Relaxed structures from a DFT study of an O vacancy holding one H in amorphous InGaZnO4

They can include metastable forms and reference structures, such as a clean host or a free molecule. Learned potentials proposed many of the starting structures, and made any amorphous part.

A periodic cell (Ga24HIn24O95Zn24, charge +1), relaxed in r2SCAN:
168
Lattice="12.9211 0 0 0 12.9211 0 0 0 12.9211" pbc="T T T"
Zn 12.112 5.145 0.066
Ga 9.022 6.778 0.097
O 3.648 12.324 0.089
O 8.398 3.644 0.273
O 3.097 6.869 0.331
O 9.015 11.42 0.263
In 3.756 4.698 0.415
Ga 9.951 0.031 0.593
O 1.239 11.132 0.815
O 6.016 7.775 1.013
O 11.431 9.635 1.004
O 5.893 4.77 1.102
O 6.481 1.462 1.175
Ga 4.182 8.069 1.206
O 3.547 2.491 1.325
In 7.511 9.799 1.321
O 0.617 2.484 1.421
In 12.215 7.767 1.408
O 9.653 1.6 1.486
O 0.172 5.858 1.545
Ga 12.492 11.004 1.498
Ga 7.974 2.427 1.625
O 3.941 9.811 1.601
O 11.473 12.575 1.558
O 8.425 6.335 1.808
Ga 6.608 6.248 1.942
In 11.537 2.617 2.004
In 2.902 11.566 1.982
Ga 2.055 3.193 2.275
O 2.898 4.893 2.317
Zn 4.937 1.485 2.413
Zn 1.807 6.646 2.442
O 0.948 8.478 2.57
O 10.997 4.395 2.842
O 8.965 9.987 2.936
O 3.856 7.477 3
O 6.242 10.092 3.007
Zn 9.607 5.627 3.147
O 3.775 0.077 3.153
O 10.908 7.279 3.164
O 8.189 2.963 3.336
O 12.544 10.933 3.361
O 5.019 2.889 3.736
Zn 12.393 5.405 3.676
In 4.301 9.43 3.728
Zn 4.086 5.745 3.797
O 6.226 5.932 3.791
Ga 9.972 8.667 3.843
In 11.219 12.535 3.769
O 11.567 1.713 3.912
O 9.103 0.159 4.028
Ga 0.825 9.673 3.96
O 2.492 10.611 3.981
O 1.908 2.829 4.056
Ga 7.535 9.81 4.227
O 1.153 6.078 4.272
Zn 9.623 2.092 4.358
In 6.727 3.877 4.387
O 8.208 8.123 4.47
Ga 3.569 3.032 4.873
O 8.663 5.295 4.915
O 0.955 0.252 5.106
In 2.966 12.685 5.064
Ga 7.443 6.677 5.167
In 0.226 2.403 5.297
Ga 7.828 12.719 5.251
O 3.902 4.774 5.41
O 10.561 9.488 5.367
O 6.072 0.125 5.476
O 12.06 4.332 5.499
Ga 1.531 7.257 5.567
H 3.042 7.802 5.617
O 0.45 8.757 5.566
O 5.135 9.416 5.59
O 7.738 10.839 5.715
O 11.242 12.345 5.818
O 3.632 1.609 6.03
O 9.562 2.711 6.178
O 6.433 3.465 6.35
In 10.139 4.714 6.448
In 9.787 11.091 6.516
Ga 12.881 12.631 6.581
O 6.792 6.842 6.831
In 5.557 11.173 6.755
O 3.502 11.691 6.808
O 1.661 3.581 6.938
In 11.72 8.567 6.916
In 5.728 1.606 6.974
O 10.521 6.842 6.992
O 8.638 12.868 6.964
Zn 0.13 4.86 7.091
Zn 4.129 8.53 7.051
O 12.865 1.464 7.19
In 3.088 5.127 7.273
O 1.28 6.44 7.257
Ga 9.091 1.643 7.547
Zn 6.733 5.007 7.45
O 0.359 11.16 7.552
Zn 2.44 1.982 7.697
O 4.118 6.795 7.942
O 8.715 5.055 8.099
O 10.66 10.098 8.08
Zn 2.197 11.078 8.132
O 5.852 12.663 8.226
O 11.606 4.263 8.282
Zn 6.585 8.149 8.297
O 5.468 9.682 8.293
Ga 9.317 6.807 8.431
O 4.401 2.081 8.5
O 2.868 9.229 8.547
O 7.55 1.979 8.552
Zn 12.036 2.357 8.65
Zn 1.638 7.732 8.799
O 2.182 0.498 8.922
O 10.311 1.479 8.886
O 8.375 8.303 8.916
O 12.721 8.423 8.957
O 6.087 4.864 9.222
Zn 7.38 0.126 9.328
O 3.187 4.397 9.278
In 12.351 10.543 9.413
In 4.22 0.192 9.493
Zn 9.378 9.795 9.543
Zn 7.942 3.729 9.564
Ga 11.016 4.82 9.938
In 4.473 6.225 9.937
O 10.367 6.541 9.922
Ga 4.25 9.481 9.862
O 8.926 11.796 9.933
In 4.926 3.315 10.082
O 1.262 11.286 10.145
O 11.967 12.554 10.07
Ga 10.256 0.212 10.185
Ga 0.787 0.396 10.164
O 0.332 2.438 10.202
In 1.46 4.413 10.422
O 2.256 6.617 10.378
O 5.456 8.045 10.365
O 4.129 11.27 10.463
O 9.671 3.761 10.577
O 10.881 9.591 10.825
In 11.837 7.629 10.881
O 12.536 5.287 10.962
O 4.431 1.555 11.199
O 6.805 3.094 11.194
O 6.582 12.806 11.163
O 3.122 9.16 11.527
O 4.866 4.932 11.603
Zn 7.883 11.465 11.62
O 9.877 0.981 11.847
O 7.616 6.209 11.947
Ga 2.101 7.673 11.895
Zn 6.68 8.075 11.903
In 2.253 11.038 11.893
O 1.181 0.605 11.971
Zn 5.21 11.572 12.122
Zn 6.274 1.478 12.178
Ga 9.754 2.874 12.169
O 2.17 3.612 12.202
Zn 0.278 2.405 12.309
Ga 6.811 4.589 12.347
O 0.373 8.043 12.286
O 6.531 10.213 12.404
In 2.937 1.451 12.599
Zn 10.12 9.817 12.59
O 11.455 3.271 12.84
O 10.838 6.73 12.806
O 8.587 8.592 12.829

A periodic cell (Ga24HIn24O95Zn24, charge +1), relaxed in HSE06:
168
Lattice="12.9211 0 0 0 12.9211 0 0 0 12.9211" pbc="T T T"
Zn 12.105 5.164 0.055
Ga 9.015 6.79 0.1
O 3.64 12.318 0.084
O 8.386 3.615 0.26
O 3.095 6.88 0.337
O 9.035 11.43 0.262
In 3.747 4.71 0.401
Ga 9.968 0.037 0.593
O 1.25 11.148 0.822
O 6.003 7.76 1.022
O 11.464 9.638 0.981
O 5.877 4.772 1.078
O 6.483 1.46 1.176
Ga 4.178 8.062 1.23
O 3.532 2.476 1.323
In 7.51 9.807 1.329
O 0.606 2.508 1.429
In 12.209 7.772 1.408
O 9.662 1.598 1.494
O 0.15 5.87 1.549
Ga 12.505 11.007 1.503
Ga 7.98 2.414 1.625
O 3.942 9.803 1.62
O 11.477 12.568 1.562
O 8.417 6.31 1.796
Ga 6.605 6.231 1.931
In 11.537 2.631 2.005
In 2.914 11.557 1.982
Ga 2.058 3.19 2.275
O 2.897 4.889 2.301
Zn 4.929 1.486 2.413
Zn 1.789 6.641 2.445
O 0.93 8.478 2.577
O 10.993 4.387 2.852
O 8.954 9.973 2.936
O 3.859 7.479 3.019
O 6.242 10.076 3.009
Zn 9.605 5.623 3.141
O 10.892 7.286 3.147
O 3.778 0.058 3.157
O 8.173 2.954 3.336
O 12.545 10.94 3.361
O 4.998 2.893 3.739
Zn 12.384 5.411 3.678
In 4.298 9.431 3.737
Zn 4.079 5.734 3.799
O 6.234 5.897 3.777
Ga 9.955 8.656 3.847
In 11.222 12.547 3.755
O 11.573 1.712 3.903
O 9.112 0.157 4.045
Ga 0.822 9.677 3.959
O 2.491 10.601 3.973
O 1.903 2.836 4.057
Ga 7.532 9.806 4.228
O 1.145 6.085 4.274
Zn 9.624 2.093 4.36
In 6.711 3.851 4.383
O 8.19 8.114 4.461
Ga 3.557 3.034 4.886
O 8.678 5.293 4.917
O 0.974 0.266 5.118
Ga 7.444 6.655 5.144
In 2.968 12.694 5.059
In 0.223 2.403 5.29
Ga 7.845 12.706 5.27
O 3.881 4.774 5.42
O 10.544 9.451 5.379
O 6.098 0.123 5.513
O 12.053 4.322 5.502
Ga 1.516 7.259 5.569
H 3.033 7.795 5.6
O 0.44 8.758 5.568
O 5.12 9.438 5.594
O 7.757 10.831 5.709
O 11.266 12.3 5.786
O 3.645 1.609 6.032
O 9.558 2.707 6.184
O 6.428 3.459 6.34
In 10.138 4.704 6.45
In 9.808 11.077 6.496
Ga 12.881 12.639 6.571
O 6.769 6.831 6.793
In 5.537 11.181 6.765
O 3.498 11.696 6.786
O 1.666 3.575 6.944
In 11.717 8.558 6.921
In 5.736 1.609 6.986
O 10.547 6.827 7.003
O 8.676 12.848 6.966
Zn 0.128 4.846 7.088
Zn 4.118 8.535 7.057
O 12.823 1.471 7.16
In 3.071 5.134 7.276
O 1.272 6.438 7.252
Zn 6.733 5.006 7.446
Ga 9.108 1.627 7.548
O 0.368 11.196 7.572
Zn 2.47 1.987 7.708
O 4.093 6.794 7.944
O 8.716 5.062 8.093
O 10.679 10.105 8.067
Zn 2.205 11.092 8.13
Zn 6.635 8.181 8.214
O 5.838 12.66 8.235
O 11.605 4.26 8.286
O 5.476 9.672 8.286
Ga 9.342 6.798 8.434
O 7.561 1.964 8.538
O 4.421 2.079 8.512
O 2.871 9.243 8.551
Zn 12.039 2.353 8.65
Zn 1.644 7.732 8.802
O 2.198 0.5 8.938
O 10.308 1.48 8.901
O 8.402 8.301 8.884
O 12.726 8.438 8.957
O 6.07 4.864 9.212
Zn 7.376 0.114 9.327
O 3.172 4.392 9.273
In 12.361 10.553 9.408
In 4.227 0.202 9.513
Zn 9.397 9.804 9.528
Zn 7.947 3.716 9.559
Ga 11.03 4.819 9.942
In 4.48 6.235 9.926
O 10.392 6.541 9.921
Ga 4.25 9.48 9.864
O 8.926 11.801 9.948
In 4.914 3.331 10.081
O 11.97 12.557 10.063
Ga 10.262 0.209 10.191
Ga 0.794 0.395 10.173
O 0.344 2.436 10.196
O 1.252 11.299 10.172
In 1.469 4.407 10.433
O 2.268 6.619 10.379
O 5.421 8.052 10.399
O 4.133 11.27 10.454
O 9.678 3.769 10.58
O 10.885 9.594 10.82
In 11.836 7.646 10.877
O 12.549 5.27 10.958
O 4.422 1.57 11.2
O 6.789 3.111 11.183
O 6.574 12.817 11.169
O 3.094 9.175 11.525
O 4.848 4.94 11.589
Zn 7.881 11.496 11.644
O 9.893 0.985 11.852
Ga 2.105 7.674 11.892
Zn 6.656 8.077 11.924
In 2.25 11.04 11.901
O 1.187 0.626 11.974
O 7.611 6.214 11.956
Zn 5.207 11.569 12.113
Zn 6.272 1.496 12.176
Ga 9.761 2.878 12.167
O 2.176 3.618 12.207
Zn 0.276 2.411 12.312
Ga 6.807 4.593 12.339
O 0.37 8.009 12.275
O 6.539 10.228 12.431
In 2.94 1.448 12.598
Zn 10.124 9.816 12.597
O 11.452 3.279 12.846
O 10.827 6.744 12.799
O 8.582 8.601 12.85

A periodic cell (Ga24HIn24O95Zn24, net moment 1 μB), relaxed in r2SCAN:
168
Lattice="12.9211 0 0 0 12.9211 0 0 0 12.9211" pbc="T T T"
O 11.377 3.382 0.041
O 10.734 6.818 0.053
Zn 11.969 5.243 0.195
Ga 8.9 6.847 0.2
O 8.328 3.677 0.288
O 9.079 11.461 0.29
In 3.73 4.725 0.515
O 2.879 6.766 0.529
Ga 10.033 0.053 0.653
O 5.94 7.841 0.652
Ga 4.123 8.214 0.773
O 1.302 11.245 0.838
O 6.476 1.498 1.111
O 5.83 4.888 1.135
O 11.452 9.726 1.128
O 3.498 2.538 1.291
In 7.632 9.917 1.28
O 9.65 1.662 1.442
O 0.579 2.586 1.469
In 12.182 7.836 1.525
O 3.922 9.882 1.492
Ga 7.947 2.457 1.638
Ga 12.579 11.071 1.551
O 0.033 5.876 1.701
O 11.528 12.625 1.662
O 8.17 6.509 1.894
In 3.016 11.707 1.92
Ga 6.26 6.496 2.008
In 11.523 2.684 2.083
Zn 4.956 1.605 2.334
Ga 2.041 3.211 2.337
Zn 1.758 6.559 2.438
O 2.868 4.897 2.468
O 1.041 8.459 2.608
O 4.458 7.416 2.682
O 6.325 10.245 2.844
O 10.791 4.386 2.944
O 8.946 9.927 3.001
O 3.779 0.251 3.089
Zn 9.422 5.675 3.112
O 10.851 7.256 3.231
O 8.128 2.887 3.376
O 12.741 10.978 3.411
In 4.459 9.399 3.487
Zn 12.218 5.457 3.72
O 5.025 2.885 3.751
O 2.752 10.703 3.84
O 6.215 5.944 3.922
Ga 9.935 8.664 3.929
Ga 1.13 9.758 3.899
In 11.396 12.569 3.885
O 11.618 1.756 3.978
O 9.241 0.171 4.074
O 1.933 2.752 4.099
Zn 4.059 6.063 4.069
O 1.003 6.195 4.335
Ga 7.385 9.746 4.266
Zn 9.643 2.129 4.367
In 6.701 3.907 4.397
O 8.23 8.141 4.652
Ga 3.594 3.035 4.891
O 8.613 5.259 4.978
In 2.997 12.767 4.976
O 0.962 0.227 5.17
Ga 7.435 6.663 5.234
O 5.587 9.408 5.24
H 3.695 7.448 5.261
Ga 7.936 12.704 5.256
In 0.259 2.428 5.369
O 10.719 9.428 5.403
O 6.168 0.12 5.485
O 12.019 4.342 5.524
O 3.898 4.752 5.469
O 1.34 9.101 5.641
Ga 0.916 7.325 5.698
O 7.855 10.845 5.679
O 11.323 12.329 5.93
O 3.638 1.598 6.067
O 9.543 2.684 6.206
O 6.409 3.427 6.356
In 10.068 4.684 6.526
Zn 4.742 7.931 6.515
In 9.866 11.027 6.522
O 3.543 11.514 6.527
In 5.605 11.146 6.589
Ga 0.042 12.615 6.708
O 6.533 6.867 6.822
O 1.621 3.554 6.924
In 5.714 1.573 6.995
O 8.683 12.81 7.014
O 10.14 6.777 7.094
In 11.537 8.31 7.06
Zn 0.075 4.796 7.154
Zn 2.18 10.315 7.165
O 0.031 1.456 7.283
In 3.028 5.138 7.282
O 1.218 6.397 7.299
Zn 6.633 4.949 7.479
Ga 9.09 1.598 7.562
O 0.509 11.162 7.666
Zn 2.409 1.997 7.799
O 5.431 9.524 7.944
O 3.86 6.914 7.985
O 10.652 9.996 8.12
O 8.514 4.946 8.22
O 5.759 12.553 8.212
O 11.486 4.278 8.251
O 7.525 1.909 8.549
O 4.387 2.041 8.533
Zn 6.651 8.118 8.452
Zn 12.029 2.337 8.668
Ga 9.223 6.608 8.715
Zn 1.69 7.686 8.797
O 2.666 9.325 8.762
O 10.289 1.496 8.922
O 12.704 8.3 9.049
Zn 7.355 0.032 9.244
O 2.136 0.621 9.188
O 5.813 4.981 9.156
O 8.373 8.193 9.18
O 3.053 4.373 9.271
In 12.446 10.405 9.405
In 4.168 0.15 9.54
Ga 4.328 9.542 9.481
Zn 8.043 3.582 9.634
Zn 9.401 9.768 9.609
O 8.944 11.788 9.932
O 11.971 12.503 9.861
In 4.391 6.318 9.961
O 10.425 6.329 10.027
In 4.833 3.38 10.083
Ga 11.253 4.605 10.104
Ga 10.293 0.191 10.185
O 5.466 8.154 10.217
Ga 0.807 0.024 10.317
O 12.743 3.126 10.309
In 1.425 4.579 10.514
O 2.241 6.651 10.463
O 4.154 11.136 10.45
O 9.734 3.678 10.647
O 1.071 11.134 10.627
O 10.902 9.578 10.865
In 11.768 7.588 10.976
O 6.593 12.876 11.113
O 4.409 1.6 11.21
O 6.757 3.219 11.152
O 12.573 5.541 11.197
O 4.787 5.011 11.634
Zn 7.945 11.583 11.637
Zn 6.732 8.186 11.786
O 0.982 0.893 11.922
O 9.994 0.949 11.874
O 7.643 6.246 11.894
Ga 1.948 7.552 12.045
O 3.275 8.87 11.987
In 2.437 10.746 12.024
Zn 6.256 1.565 12.113
Zn 5.263 11.624 12.067
O 2.133 3.665 12.227
Zn 0.175 2.617 12.314
Ga 9.732 2.855 12.265
O 6.612 10.318 12.35
Ga 6.749 4.699 12.373
O 0.293 8.138 12.402
In 2.838 1.524 12.537
Zn 10.209 9.83 12.638
O 8.619 8.669 12.799
O 3.644 12.377 12.88

A periodic cell (Ga24HIn24O95Zn24, net moment 1 μB), relaxed in HSE06:
168
Lattice="12.9211 0 0 0 12.9211 0 0 0 12.9211" pbc="T T T"
O 11.378 3.385 0.045
O 10.717 6.829 0.05
Zn 11.949 5.259 0.185
Ga 8.886 6.856 0.21
O 8.32 3.649 0.27
O 9.094 11.47 0.295
In 3.718 4.729 0.506
O 2.869 6.768 0.529
O 5.891 7.796 0.639
Ga 10.047 0.063 0.652
Ga 4.1 8.213 0.79
O 1.311 11.25 0.845
O 6.478 1.501 1.114
O 5.812 4.88 1.113
O 11.474 9.725 1.116
O 3.485 2.516 1.286
In 7.678 9.971 1.299
O 9.66 1.661 1.45
O 0.568 2.584 1.473
In 12.173 7.837 1.526
O 3.94 9.882 1.506
Ga 7.954 2.45 1.636
Ga 12.59 11.069 1.557
O 0.008 5.886 1.7
O 11.53 12.613 1.657
O 8.151 6.483 1.888
In 3.026 11.692 1.921
Ga 6.246 6.481 1.996
In 11.524 2.701 2.085
Zn 4.95 1.608 2.339
Ga 2.039 3.198 2.329
O 2.85 4.882 2.438
Zn 1.737 6.547 2.43
O 1.018 8.463 2.607
O 4.454 7.421 2.703
O 6.348 10.229 2.838
O 10.784 4.382 2.946
O 8.965 9.941 3.023
O 3.789 0.226 3.091
Zn 9.409 5.668 3.119
O 10.834 7.258 3.221
O 8.124 2.903 3.368
O 12.749 10.995 3.409
In 4.476 9.405 3.489
Zn 12.202 5.474 3.723
O 5.015 2.894 3.755
O 2.759 10.687 3.828
O 6.213 5.921 3.918
Ga 9.926 8.653 3.938
Ga 1.129 9.763 3.891
In 11.379 12.578 3.858
O 11.625 1.753 3.966
O 9.241 0.183 4.077
O 1.931 2.757 4.096
Zn 4.08 6.066 4.09
O 0.997 6.204 4.331
Ga 7.389 9.75 4.275
Zn 9.645 2.14 4.369
In 6.697 3.891 4.4
O 8.209 8.128 4.62
Ga 3.586 3.044 4.895
O 8.61 5.263 4.995
In 3.006 12.778 4.971
O 0.993 0.247 5.188
Ga 7.425 6.658 5.227
O 5.597 9.443 5.235
H 3.69 7.482 5.273
Ga 7.961 12.692 5.274
In 0.261 2.425 5.362
O 10.705 9.384 5.424
O 6.199 0.114 5.519
O 12.007 4.333 5.519
O 3.873 4.757 5.485
O 1.323 9.106 5.631
Ga 0.945 7.329 5.692
O 7.887 10.839 5.68
O 11.349 12.274 5.88
O 3.659 1.603 6.061
O 9.536 2.687 6.215
O 6.402 3.427 6.353
In 10.068 4.678 6.533
Zn 4.745 7.937 6.539
In 9.892 11.005 6.508
O 3.548 11.515 6.5
In 5.596 11.156 6.592
Ga 0.037 12.623 6.689
O 6.532 6.872 6.816
O 1.619 3.543 6.917
In 5.723 1.577 6.998
O 8.735 12.794 7.008
Zn 0.073 4.792 7.134
O 10.157 6.758 7.112
In 11.536 8.294 7.075
O 12.883 1.46 7.248
Zn 2.168 10.333 7.155
In 3.014 5.135 7.298
O 1.219 6.396 7.288
Zn 6.635 4.951 7.485
Ga 9.111 1.58 7.563
O 0.51 11.194 7.677
Zn 2.447 2.016 7.803
O 5.439 9.529 7.937
O 3.843 6.904 8
O 10.669 9.998 8.115
O 11.489 4.284 8.25
O 8.506 4.947 8.235
O 5.751 12.55 8.22
O 7.542 1.891 8.537
O 4.409 2.038 8.538
Zn 6.66 8.128 8.458
Zn 12.023 2.348 8.665
Ga 9.231 6.599 8.722
O 2.678 9.327 8.738
Zn 1.699 7.686 8.796
O 10.292 1.487 8.933
O 5.758 4.982 9.133
O 12.711 8.31 9.056
O 2.145 0.621 9.174
O 8.388 8.191 9.162
Zn 7.345 0.031 9.258
O 3.014 4.34 9.266
In 12.454 10.408 9.4
In 4.167 0.157 9.541
Ga 4.328 9.553 9.466
Zn 8.06 3.559 9.636
Zn 9.417 9.769 9.599
O 8.945 11.79 9.948
O 11.976 12.492 9.887
In 4.389 6.331 9.965
O 10.436 6.329 10.027
In 4.813 3.392 10.082
Ga 11.263 4.605 10.101
Ga 10.3 0.184 10.192
O 5.453 8.167 10.216
Ga 0.819 0.019 10.303
O 12.749 3.136 10.306
O 4.157 11.142 10.44
In 1.425 4.58 10.533
O 2.249 6.649 10.471
O 9.749 3.675 10.647
O 1.084 11.134 10.616
O 10.906 9.567 10.862
In 11.772 7.587 10.967
O 6.739 3.238 11.138
O 6.592 12.884 11.128
O 4.399 1.605 11.202
O 12.577 5.541 11.191
O 4.762 5.013 11.622
Zn 7.947 11.601 11.654
Zn 6.708 8.21 11.82
O 1.004 0.897 11.9
O 10 0.95 11.878
O 7.636 6.253 11.904
Ga 1.942 7.555 12.047
O 3.243 8.888 12.015
In 2.427 10.76 12.027
Zn 6.25 1.583 12.112
Zn 5.263 11.614 12.059
O 2.135 3.663 12.233
Zn 0.178 2.611 12.315
Ga 9.742 2.857 12.264
Ga 6.743 4.705 12.367
O 0.281 8.113 12.396
O 6.626 10.327 12.38
In 2.845 1.517 12.532
Zn 10.219 9.815 12.639
O 8.612 8.681 12.841
O 3.639 12.367 12.879

A periodic cell (Ga24HIn24O95Zn24, charge -1), relaxed in r2SCAN:
168
Lattice="12.9211 0 0 0 12.9211 0 0 0 12.9211" pbc="T T T"
O 11.394 3.399 0.037
O 10.766 6.816 0.013
Zn 12.043 5.255 0.208
Ga 8.943 6.836 0.152
O 8.351 3.671 0.251
O 9.041 11.477 0.261
In 3.727 4.705 0.512
O 2.908 6.718 0.477
Ga 10.026 0.05 0.635
O 1.266 11.296 0.836
O 5.858 7.774 0.867
Ga 4.021 8.21 0.918
O 6.496 1.489 1.097
O 5.873 4.779 1.122
O 11.419 9.731 1.135
O 3.496 2.516 1.25
In 7.598 9.99 1.299
O 9.655 1.667 1.421
O 0.587 2.533 1.438
In 12.205 7.847 1.523
O 3.957 9.97 1.461
Ga 7.956 2.472 1.615
Ga 12.56 11.061 1.577
O 0.094 5.905 1.717
O 11.499 12.616 1.669
O 8.291 6.385 1.839
Ga 6.448 6.342 1.937
In 3.002 11.775 1.887
In 11.539 2.663 2.07
Zn 4.969 1.635 2.307
Ga 2.034 3.201 2.302
O 2.841 4.869 2.428
Zn 1.846 6.658 2.542
O 0.999 8.554 2.57
O 3.862 7.598 2.827
O 6.269 10.313 2.852
O 10.895 4.395 2.952
O 8.896 10.063 2.975
O 3.794 0.296 3.072
Zn 9.546 5.7 3.134
O 10.812 7.338 3.178
O 8.134 2.923 3.35
O 12.713 10.994 3.438
In 4.378 9.509 3.524
O 5.041 2.918 3.72
Zn 12.359 5.42 3.72
O 6.178 6.035 3.822
Ga 9.89 8.76 3.821
O 2.707 10.826 3.806
Ga 1.135 9.784 3.91
In 11.366 12.568 3.903
O 11.612 1.755 3.976
O 9.228 0.197 4.078
O 1.925 2.763 4.075
Zn 4.084 6.196 4.165
Ga 7.331 9.802 4.264
Zn 9.64 2.151 4.354
In 6.699 3.953 4.372
O 1.025 6.287 4.391
O 8.169 8.164 4.477
Ga 3.592 3.075 4.845
O 8.582 5.271 4.921
In 3.005 12.805 4.963
O 0.97 0.259 5.18
Ga 7.461 6.71 5.2
O 5.571 9.454 5.237
O 10.585 9.526 5.32
Ga 7.926 12.721 5.258
In 0.268 2.434 5.374
O 3.935 4.771 5.449
H 3.768 7.433 5.386
O 6.165 0.155 5.473
O 12.034 4.342 5.533
O 1.561 9.087 5.569
O 7.818 10.868 5.698
Ga 0.735 7.417 5.782
O 3.653 1.642 6.032
O 11.32 12.358 5.958
O 9.54 2.707 6.195
O 6.425 3.463 6.335
In 10.069 4.706 6.515
In 9.854 11.055 6.548
O 3.555 11.55 6.52
Zn 4.783 7.96 6.559
In 5.608 11.161 6.601
Ga 0.056 12.624 6.712
O 6.589 6.882 6.797
In 11.479 8.266 6.842
O 1.638 3.568 6.903
In 5.715 1.605 6.967
O 9.988 6.803 7.015
O 8.68 12.832 7.013
Zn 0.106 4.843 7.143
Zn 2.203 10.273 7.091
O 0.033 1.467 7.29
In 3.049 5.177 7.257
O 1.29 6.393 7.334
Zn 6.642 4.978 7.478
Ga 9.09 1.622 7.556
O 0.543 11.156 7.635
Zn 2.422 2.021 7.783
O 4.004 6.866 8.02
O 5.452 9.52 7.96
O 10.667 9.925 8.071
O 11.497 4.316 8.233
O 8.529 4.929 8.215
O 5.77 12.559 8.205
O 7.517 1.917 8.531
O 4.391 2.025 8.511
Zn 6.64 8.103 8.503
Zn 12.018 2.368 8.646
Ga 9.219 6.611 8.693
O 2.691 9.285 8.704
Zn 1.657 7.683 8.823
O 10.285 1.508 8.918
Zn 7.357 0.042 9.236
O 2.138 0.623 9.156
O 5.9 4.95 9.2
O 8.365 8.18 9.196
O 12.752 8.292 9.196
O 3.087 4.364 9.253
In 12.464 10.363 9.35
In 4.157 0.123 9.509
Ga 4.317 9.514 9.482
Zn 8.035 3.595 9.621
Zn 9.428 9.734 9.579
O 11.969 12.473 9.797
O 8.943 11.786 9.902
In 4.423 6.282 9.986
O 10.428 6.348 10.005
In 4.851 3.351 10.061
Ga 11.261 4.634 10.092
Ga 10.304 0.176 10.161
Ga 0.802 0.004 10.269
O 12.741 3.145 10.282
O 5.453 8.148 10.272
O 4.141 11.115 10.431
In 1.438 4.585 10.479
O 2.277 6.635 10.465
O 9.743 3.696 10.634
O 1.077 11.124 10.593
O 10.869 9.591 10.878
In 11.783 7.605 10.986
O 6.775 3.16 11.14
O 6.579 12.828 11.104
O 4.414 1.576 11.181
O 12.59 5.545 11.193
O 4.811 4.957 11.642
Zn 7.928 11.526 11.591
O 0.962 0.891 11.866
O 10.031 0.945 11.854
O 7.58 6.266 11.94
Zn 6.64 8.174 11.916
Ga 1.957 7.537 12.041
O 3.256 8.877 12.043
In 2.389 10.729 12.04
Zn 6.247 1.516 12.104
Zn 5.225 11.58 12.053
Ga 9.762 2.855 12.241
O 2.124 3.649 12.19
Zn 0.171 2.619 12.276
Ga 6.76 4.644 12.338
O 0.313 8.139 12.429
O 6.58 10.274 12.355
In 2.821 1.524 12.487
Zn 10.175 9.82 12.646
O 3.613 12.387 12.834
O 8.581 8.659 12.874
